Relaxed structures from a DFT study of antisite disorder in Ti3Al (P63/mmc); long-range order parameter 0.75, where 1 is ordered and 0 random

They can include metastable forms, forms that only their symmetry keeps from distorting, and reference structures, such as a clean host or a free molecule. Many lattices were held, and may come from another functional. Learned potentials proposed many of the starting structures, and made any amorphous part.

A periodic cell (48 Al and 144 Ti atoms), relaxed in PBEsol with the lattice free:
192
Lattice="5.7244 9.8881 9.2038 5.7088 -9.8815 9.2064 11.4117 0.0103 -9.1918" pbc="T T T"
Ti 11.407 -1.678 -5.748
Ti 9.975 0.746 -5.723
Ti 12.874 0.865 -5.745
Ti 9.993 -0.872 -3.455
Ti 7.108 -0.797 -3.49
Al 11.4 -3.302 -3.443
Ti 14.241 -3.274 -3.421
Ti 12.862 -0.832 -3.444
Ti 8.568 1.56 -3.4
Ti 11.365 1.652 -3.446
Al 14.237 1.694 -3.447
Ti 12.788 4.136 -3.421
Ti 12.792 -4.124 -1.15
Ti 8.526 -1.569 -1.204
Ti 12.88 0.834 -1.158
Ti 8.622 3.276 -1.179
Al 11.42 3.28 -1.154
Ti 15.713 5.776 -1.192
Ti 14.294 -6.618 -1.147
Ti 9.971 -4.129 -1.146
Ti 15.741 -4.093 -1.125
Ti 5.731 -1.654 -1.129
Ti 11.404 -1.693 -1.131
Al 14.265 -1.65 -1.142
Ti 9.985 0.798 -1.102
Ti 4.247 0.885 -1.144
Ti 7.116 0.877 -1.131
Ti 15.66 0.856 -1.145
Ti 14.223 3.28 -1.122
Ti 12.855 5.746 -1.073
Al 5.708 -3.25 1.136
Ti 8.571 -3.258 1.128
Ti 1.443 -0.81 1.144
Ti 4.258 -0.828 1.126
Al 14.27 1.631 1.146
Ti 17.116 1.639 1.112
Ti 10.044 4.093 1.109
Ti 15.701 4.113 1.149
Al 17.114 6.607 1.148
Al 14.287 -8.255 1.155
Ti 17.076 -8.203 1.174
Ti 10.035 -5.818 1.157
Ti 12.842 -5.784 1.164
Al 15.683 -5.775 1.178
Al 11.407 -3.313 1.156
Ti 14.26 -3.312 1.152
Al 17.169 -3.298 1.174
Ti 12.866 -0.855 1.17
Ti 15.686 -0.881 1.18
Ti 7.119 -0.788 1.155
Ti 9.942 -0.833 1.167
Al 2.822 1.696 1.152
Al 5.675 1.689 1.159
Al 8.572 1.675 1.167
Ti 11.43 1.655 1.164
Ti 7.167 4.085 1.154
Ti 12.819 4.08 1.168
Al 11.407 6.565 1.165
Ti 14.264 6.612 1.153
Ti 15.652 9.043 1.158
Ti 7.131 -4.062 3.403
Ti 18.64 -4.11 3.434
Al 2.85 -1.618 3.445
Ti 12.842 0.832 3.445
Ti 15.707 0.793 3.433
Ti 7.105 0.921 3.444
Ti 4.252 0.956 3.442
Ti 14.27 3.288 3.441
Ti 15.722 5.782 3.442
Al 14.252 8.217 3.432
Ti 12.871 -9.043 3.466
Ti 8.573 -6.613 3.456
Al 11.435 -6.592 3.466
Ti 14.282 -6.641 3.465
Al 17.095 -6.577 3.466
Ti 9.996 -4.108 3.463
Ti 12.814 -4.087 3.472
Ti 15.771 -4.101 3.462
Ti 4.295 -4.034 3.459
Ti 8.52 -1.654 3.52
Ti 11.368 -1.666 3.464
Ti 14.323 -1.659 3.506
Ti 17.206 -1.7 3.464
Al 5.681 -1.569 3.452
Ti 9.929 0.836 3.462
Ti 18.6 0.851 3.472
Ti 2.774 3.346 3.451
Ti 5.753 3.316 3.454
Ti 8.613 3.316 3.458
Al 11.426 3.286 3.456
Ti 17.143 3.252 3.45
Ti 10.027 5.739 3.483
Ti 7.119 5.754 3.457
Ti 12.812 5.79 3.492
Ti 18.543 5.804 3.456
Ti 11.395 8.189 3.469
Al 15.695 -5.796 5.73
Ti 5.749 -3.236 5.701
Ti 14.323 1.625 5.712
Al 5.68 1.675 5.749
Al 8.561 1.66 5.747
Ti 4.282 4.107 5.722
Ti 9.989 4.076 5.745
Ti 12.828 4.102 5.738
Al 5.696 6.589 5.731
Ti 9.962 9.055 5.717
Al 8.566 -8.223 5.758
Ti 11.418 -8.196 5.8
Ti 7.132 -5.763 5.754
Ti 10.036 -5.766 5.767
Ti 12.857 -5.754 5.774
Ti 4.318 -5.723 5.798
Ti 8.623 -3.291 5.778
Al 11.438 -3.288 5.775
Ti 14.292 -3.306 5.783
Al 17.18 -3.326 5.766
Ti 19.969 -3.25 5.756
Ti 15.769 -0.859 5.823
Ti 4.264 -0.832 5.768
Ti 7.118 -0.815 5.798
Ti 9.968 -0.819 5.77
Ti 12.884 -0.843 5.778
Al 18.612 -0.836 5.78
Ti 17.161 1.606 5.789
Ti 11.427 1.681 5.758
Al 20.038 1.676 5.78
Ti 7.16 4.072 5.76
Ti 15.747 4.096 5.766
Ti 18.541 4.093 5.757
Ti 8.56 6.62 5.752
Al 11.419 6.586 5.77
Ti 14.262 6.616 5.76
Ti 8.527 -6.569 8.039
Ti 15.765 -4.152 8.028
Ti 7.158 -4.078 8.007
Ti 9.954 0.861 8.044
Ti 12.831 0.884 8.036
Al 5.7 3.292 8.03
Ti 7.108 5.786 8.025
Al 12.84 5.78 8.045
Ti 5.715 8.201 8.041
Al 8.577 8.258 8.047
Ti 7.159 -9.012 8.063
Al 5.703 -6.569 8.063
Al 11.427 -6.575 8.071
Ti 10.042 -4.1 8.125
Ti 12.838 -4.091 8.097
Ti 5.71 -1.678 8.057
Ti 11.431 -1.661 8.073
Al 14.304 -1.652 8.091
Ti 17.144 -1.699 8.064
Al 8.578 -1.625 8.082
Al 19.982 -1.646 8.06
Ti 15.674 0.839 8.074
Ti 18.639 0.839 8.065
Ti 21.46 0.825 8.068
Ti 7.155 0.864 8.052
Ti 8.611 3.303 8.093
Al 11.409 3.334 8.061
Ti 14.277 3.297 8.059
Al 17.16 3.271 8.082
Ti 10.004 5.772 8.06
Ti 7.073 -5.749 10.341
Ti 10.019 -0.76 10.339
Ti 18.553 -0.828 10.33
Ti 11.44 1.745 10.348
Ti 7.107 4.138 10.336
Ti 8.527 6.638 10.322
Ti 9.994 -5.762 10.39
Al 11.444 -3.284 10.386
Ti 14.311 -3.282 10.385
Ti 8.599 -3.245 10.351
Ti 7.195 -0.822 10.405
Ti 12.889 -0.784 10.361
Al 15.703 -0.826 10.364
Ti 17.176 1.647 10.375
Ti 8.539 1.695 10.382
Al 14.262 1.67 10.37
Ti 9.989 4.145 10.401
Ti 12.832 4.162 10.363
Ti 10.03 0.894 12.617
Al 10.036 -4.086 12.658
Al 8.625 -1.615 12.665
Ti 11.424 -1.635 12.663
Al 14.267 -1.634 12.658
Ti 15.691 0.841 12.657
Ti 12.849 0.88 12.684
Ti 8.6 3.32 12.68
Al 11.442 3.361 12.66
Ti 12.863 -0.824 14.965
Ti 9.986 -0.748 14.973
Ti 11.435 1.729 14.961

A periodic cell (48 Al and 144 Ti atoms), relaxed in PBEsol with the lattice free:
192
Lattice="-8.5604 4.927 9.1981 -5.6981 9.8608 -9.1934 -11.4608 -9.912 -4.6115" pbc="T T T"
Al -14.332 -1.705 -10.377
Ti -15.714 0.722 -10.357
Al -18.595 0.793 -10.357
Al -12.879 0.759 -10.386
Al -11.453 3.216 -10.356
Al -17.129 3.267 -10.352
Ti -14.294 3.192 -10.349
Ti -10.003 5.739 -10.349
Ti -14.311 -3.313 -8.075
Ti -18.681 -0.878 -8.057
Ti -12.927 -0.883 -8.088
Al -19.987 1.621 -8.058
Ti -17.143 1.606 -8.06
Ti -14.301 1.579 -8.08
Ti -11.496 1.579 -8.061
Ti -15.708 4.053 -8.052
Ti -10.031 4.103 -8.059
Ti -15.757 -0.904 -8.025
Ti -18.533 4.097 -8.044
Ti -12.828 4.057 -8.042
Ti -14.254 6.537 -8.037
Al -11.415 6.544 -8.04
Ti -8.608 6.639 -8.033
Ti -7.202 9.026 -8.034
Al -11.427 -6.619 -5.758
Ti -15.717 -4.101 -5.782
Ti -12.824 -4.105 -5.767
Ti -10.024 -4.118 -5.765
Al -14.293 -1.683 -5.759
Al -8.557 -1.669 -5.784
Ti -18.587 0.793 -5.792
Ti -12.849 0.755 -5.762
Ti -7.203 0.805 -5.756
Al -22.891 3.215 -5.778
Al -17.112 3.237 -5.76
Al -11.419 3.27 -5.763
Ti -8.595 3.256 -5.785
Ti -12.868 5.765 -5.767
Ti -7.131 5.79 -5.755
Ti -11.42 8.138 -5.757
Ti -17.161 -1.71 -5.739
Ti -11.447 -1.673 -5.749
Ti -15.674 0.796 -5.738
Al -9.996 0.798 -5.749
Ti -14.246 3.227 -5.749
Ti -19.943 3.278 -5.739
Al -5.761 3.306 -5.718
Al -21.457 5.682 -5.747
Ti -18.545 5.714 -5.744
Ti -15.751 5.74 -5.744
Ti -10.055 5.729 -5.748
Ti -4.326 5.782 -5.75
Al -14.284 8.2 -5.749
Al -8.612 8.217 -5.732
Ti -5.729 8.225 -5.746
Ti -9.934 10.698 -5.727
Ti -11.457 -8.233 -3.455
Ti -12.838 -5.757 -3.482
Ti -10.04 -5.816 -3.457
Ti -14.345 -3.323 -3.475
Al -11.431 -3.302 -3.474
Ti -8.552 -3.319 -3.496
Ti -18.611 -0.901 -3.46
Ti -10.017 -0.866 -3.48
Ti -7.104 -0.842 -3.472
Ti -22.872 1.595 -3.501
Al -19.997 1.612 -3.46
Ti -17.124 1.619 -3.451
Al -14.248 1.607 -3.463
Ti -24.351 3.971 -3.481
Ti -21.504 4.023 -3.472
Ti -18.498 4.048 -3.455
Ti -15.705 4.053 -3.458
Ti -12.808 4.101 -3.453
Al -22.868 6.487 -3.466
Ti -20.061 6.517 -3.492
Ti -14.251 6.563 -3.455
Ti -18.633 8.961 -3.471
Ti -15.731 8.99 -3.465
Ti -12.843 9.004 -3.468
Ti -15.775 -5.79 -3.448
Al -17.139 -3.339 -3.444
Ti -15.691 -0.887 -3.446
Ti -12.911 -0.901 -3.448
Ti -8.569 1.529 -3.406
Ti -11.386 1.646 -3.446
Ti -5.773 1.682 -3.428
Al -9.997 4.08 -3.448
Ti -7.174 4.148 -3.41
Ti -4.33 4.121 -3.438
Al -17.167 6.538 -3.428
Al -11.443 6.538 -3.443
Ti -8.571 6.587 -3.445
Al -5.727 6.593 -3.449
Ti -10.035 8.982 -3.415
Ti -14.305 11.44 -3.396
Al -11.409 11.485 -3.429
Ti -14.226 -6.588 -1.18
Ti -12.833 -4.103 -1.158
Ti -9.996 -4.119 -1.171
Al -20.007 -1.692 -1.153
Al -14.299 -1.701 -1.155
Al -11.429 -1.675 -1.168
Ti -8.54 -1.703 -1.213
Ti -21.402 0.828 -1.157
Ti -18.586 0.788 -1.168
Ti -15.663 0.792 -1.166
Ti -12.836 0.813 -1.169
Ti -14.253 3.241 -1.184
Ti -8.566 3.229 -1.164
Ti -19.965 3.253 -1.171
Al -17.119 3.265 -1.163
Al -11.393 3.282 -1.163
Ti -15.715 5.78 -1.151
Al -17.159 8.181 -1.164
Ti -14.273 8.233 -1.188
Ti -7.116 -4.193 -1.147
Ti -15.708 -4.139 -1.102
Ti -17.161 -1.742 -1.149
Ti -5.702 -1.69 -1.139
Al -2.879 -1.633 -1.147
Ti -7.137 0.743 -1.141
Ti -10.015 0.755 -1.141
Ti -4.263 0.864 -1.149
Ti -1.441 0.851 -1.101
Al -5.727 3.3 -1.132
Ti -2.851 3.312 -1.133
Ti -18.596 5.721 -1.14
Ti -12.882 5.777 -1.115
Ti -10.029 5.76 -1.146
Ti -7.09 5.778 -1.135
Ti -11.437 8.174 -1.137
Al -8.568 8.211 -1.139
Ti -15.75 10.664 -1.122
Ti -12.844 10.677 -1.119
Ti -9.923 10.737 -1.14
Ti -14.312 13.109 -1.141
Ti -15.749 -5.865 1.14
Ti -11.412 -3.307 1.108
Ti -21.42 -0.863 1.142
Ti -18.597 -0.879 1.15
Ti -12.89 -0.887 1.139
Ti -10.008 -0.881 1.136
Ti -15.703 -0.847 1.102
Ti -4.326 -0.83 1.134
Al -19.987 1.626 1.132
Ti -17.129 1.644 1.132
Ti -14.259 1.625 1.109
Ti -18.505 4.075 1.134
Ti -15.671 4.06 1.108
Ti -12.798 4.091 1.141
Ti -9.973 4.119 1.112
Al -7.118 4.101 1.144
Al -17.178 6.556 1.129
Ti -15.719 8.996 1.146
Al -17.157 -3.375 1.154
Ti -19.998 -3.329 1.154
Ti -14.333 -3.338 1.154
Ti -7.194 -0.866 1.151
Al -8.543 1.609 1.157
Ti -11.383 1.693 1.161
Ti -5.73 1.66 1.203
Al -2.86 1.665 1.178
Ti -14.268 6.585 1.191
Al -11.409 6.572 1.16
Ti -8.56 6.581 1.164
Ti -12.896 9.003 1.156
Ti -9.957 9.03 1.166
Al -14.305 11.486 1.167
Ti -18.572 -4.197 3.436
Ti -17.12 -1.717 3.438
Al -14.318 -1.682 3.43
Ti -15.669 0.776 3.421
Ti -12.853 0.816 3.432
Ti -14.266 3.252 3.435
Al -11.41 3.305 3.439
Ti -8.583 3.257 3.434
Ti -11.462 -1.699 3.455
Ti -9.958 0.821 3.453
Ti -7.127 0.804 3.499
Al -5.693 3.263 3.459
Ti -7.092 5.732 3.466
Ti -12.848 5.786 3.471
Ti -10.019 5.788 3.483
Ti -11.434 8.233 3.454
Ti -15.7 -0.824 5.741
Ti -11.432 1.678 5.738
Ti -7.184 4.015 5.695
Ti -12.825 4.116 5.739
Ti -14.315 1.617 5.789
Ti -10.023 4.1 5.755
Ti -11.41 6.623 5.769

A periodic cell (48 Al and 144 Ti atoms), relaxed in PBEsol with the lattice free:
192
Lattice="0.0065 0.017 13.8003 11.4347 -9.8766 -0.0068 11.4227 9.8628 0.0175" pbc="T T T"
Ti 7.151 -5.762 1.111
Ti 10.026 -5.733 1.121
Al 5.744 -3.307 1.15
Al 17.122 -3.286 1.148
Ti 18.572 -0.888 1.118
Ti 21.439 -0.911 1.12
Ti 15.667 -0.847 1.146
Ti 17.219 1.625 1.135
Al 2.829 1.663 1.146
Ti 5.691 1.69 1.146
Ti 11.394 1.653 1.128
Ti 12.859 4.082 1.125
Ti 11.495 6.61 1.12
Ti 11.422 -8.181 1.164
Ti 15.711 -5.771 1.151
Ti 12.809 -5.713 1.178
Al 11.424 -3.261 1.153
Ti 8.572 -3.247 1.165
Ti 14.263 -3.246 1.158
Ti 1.485 -0.815 1.163
Ti 4.316 -0.847 1.166
Ti 7.162 -0.817 1.186
Ti 9.968 -0.814 1.151
Ti 12.877 -0.822 1.167
Al 14.306 1.65 1.176
Al 20.027 1.61 1.185
Al 8.549 1.666 1.151
Ti 7.088 4.106 1.152
Ti 10.024 4.095 1.162
Ti 15.806 4.052 1.188
Ti 8.554 6.601 1.183
Ti 14.339 6.581 1.188
Al 11.418 -6.559 3.449
Ti 7.133 -4.191 3.427
Ti 10.041 -4.099 3.436
Ti 1.446 0.833 3.426
Ti 7.143 0.837 3.437
Al 18.61 0.779 3.44
Ti 4.228 0.857 3.444
Ti 9.981 0.886 3.428
Ti 15.747 0.859 3.442
Al 11.43 3.282 3.444
Ti 8.627 -6.635 3.471
Ti 14.251 -6.604 3.456
Ti 12.822 -4.061 3.46
Ti 15.709 -4.087 3.452
Ti 5.739 -1.709 3.485
Al 20.01 -1.654 3.463
Al 2.9 -1.635 3.476
Al 8.566 -1.631 3.462
Ti 11.404 -1.643 3.458
Al 14.276 -1.613 3.458
Ti 17.148 -1.615 3.451
Al 21.454 0.774 3.458
Ti 12.866 0.88 3.456
Al 17.21 3.239 3.454
Al 5.686 3.3 3.458
Ti 8.539 3.265 3.462
Al 14.318 3.285 3.464
Ti 15.744 5.747 3.458
Ti 7.103 5.783 3.466
Ti 10.042 5.779 3.462
Ti 12.885 5.761 3.468
Ti 11.447 8.228 3.471
Ti 11.453 -8.217 5.714
Ti 12.816 -5.78 5.742
Ti 15.706 -5.772 5.75
Ti 5.767 -3.356 5.744
Ti 8.56 -3.288 5.709
Al 11.401 -3.276 5.748
Ti 17.112 -3.264 5.74
Al 7.147 -0.825 5.747
Ti 12.849 -0.83 5.736
Ti 17.224 1.589 5.726
Al 20.033 1.626 5.749
Ti 5.684 1.677 5.746
Al 14.308 1.658 5.725
Ti 15.809 4.044 5.745
Ti 10.007 4.088 5.731
Ti 7.164 -5.799 5.761
Ti 10.028 -5.749 5.772
Ti 14.257 -3.26 5.757
Ti 1.498 -0.853 5.778
Ti 18.582 -0.87 5.797
Ti 21.478 -0.89 5.805
Ti 4.339 -0.809 5.772
Ti 9.957 -0.806 5.757
Ti 15.655 -0.811 5.759
Al 2.846 1.638 5.759
Al 8.541 1.637 5.753
Ti 11.333 1.634 5.774
Ti 7.106 4.108 5.757
Ti 12.874 4.076 5.78
Ti 11.469 6.505 5.826
Ti 8.58 6.613 5.755
Ti 14.322 6.602 5.753
Al 11.448 -6.605 8.048
Ti 9.995 -4.082 8.048
Ti 12.795 -4.117 8.037
Al 5.758 -1.66 8.048
Al 8.555 -1.656 8.029
Ti 11.412 -1.671 8.033
Al 14.256 -1.63 8.046
Ti 12.843 0.839 8.014
Ti 21.44 0.845 8.029
Ti 18.592 0.858 8.046
Ti 8.571 3.259 8.042
Al 14.296 3.308 8.034
Ti 7.099 5.803 8.05
Ti 9.956 5.778 8.05
Ti 15.775 5.803 8.035
Al 8.601 -6.592 8.07
Ti 14.284 -6.617 8.054
Ti 7.176 -4.14 8.059
Ti 15.709 -4.1 8.054
Al 2.892 -1.656 8.053
Ti 17.111 -1.634 8.05
Al 19.999 -1.633 8.06
Ti 1.464 0.818 8.09
Ti 7.112 0.835 8.068
Ti 4.272 0.858 8.08
Ti 9.973 0.86 8.077
Ti 15.7 0.865 8.066
Al 5.702 3.297 8.056
Ti 11.46 3.299 8.057
Al 17.148 3.255 8.075
Ti 12.941 5.768 8.086
Ti 11.44 8.181 8.089
Ti 7.142 -5.799 10.334
Ti 10.029 -5.778 10.349
Ti 12.834 -5.726 10.327
Al 11.428 -3.284 10.344
Ti 14.262 -3.256 10.344
Ti 4.311 -0.854 10.343
Ti 7.163 -0.818 10.334
Ti 9.957 -0.827 10.343
Ti 12.855 -0.823 10.347
Ti 15.652 -0.837 10.348
Ti 21.385 -0.83 10.343
Ti 14.22 1.641 10.31
Ti 10.029 4.108 10.344
Ti 15.719 4.12 10.347
Ti 11.466 -8.228 10.358
Ti 15.73 -5.761 10.354
Al 5.746 -3.296 10.352
Ti 8.615 -3.257 10.386
Al 17.128 -3.289 10.359
Ti 18.584 -0.854 10.352
Ti 1.509 -0.849 10.364
Ti 11.422 1.649 10.377
Ti 17.123 1.61 10.405
Ti 20.034 1.619 10.362
Al 2.858 1.652 10.371
Ti 5.696 1.707 10.379
Al 8.55 1.671 10.355
Ti 7.111 4.12 10.359
Al 12.864 4.105 10.375
Ti 8.573 6.612 10.362
Al 11.416 6.566 10.361
Ti 14.3 6.593 10.416
Ti 8.601 -6.611 12.624
Al 11.452 -6.556 12.65
Ti 14.258 -6.576 12.647
Ti 5.732 -1.641 12.622
Ti 11.422 -1.631 12.646
Ti 17.116 -1.649 12.647
Al 19.993 -1.646 12.646
Ti 9.957 0.868 12.65
Ti 8.573 3.303 12.649
Al 17.151 3.289 12.65
Ti 11.426 8.256 12.624
Ti 7.169 -4.098 12.657
Ti 10.031 -4.075 12.66
Ti 12.818 -4.088 12.652
Ti 15.715 -4.088 12.654
Ti 2.872 -1.657 12.694
Ti 8.577 -1.61 12.667
Al 14.266 -1.644 12.652
Al 1.439 0.838 12.664
Ti 4.249 0.813 12.673
Ti 12.883 0.821 12.677
Ti 15.68 0.836 12.66
Ti 18.618 0.825 12.684
Ti 21.439 0.817 12.703
Ti 7.141 0.873 12.663
Al 5.685 3.321 12.66
Al 11.429 3.322 12.667
Ti 14.304 3.281 12.653
Ti 7.099 5.815 12.665
Ti 9.987 5.823 12.691
Ti 12.846 5.775 12.667
Ti 15.778 5.762 12.687
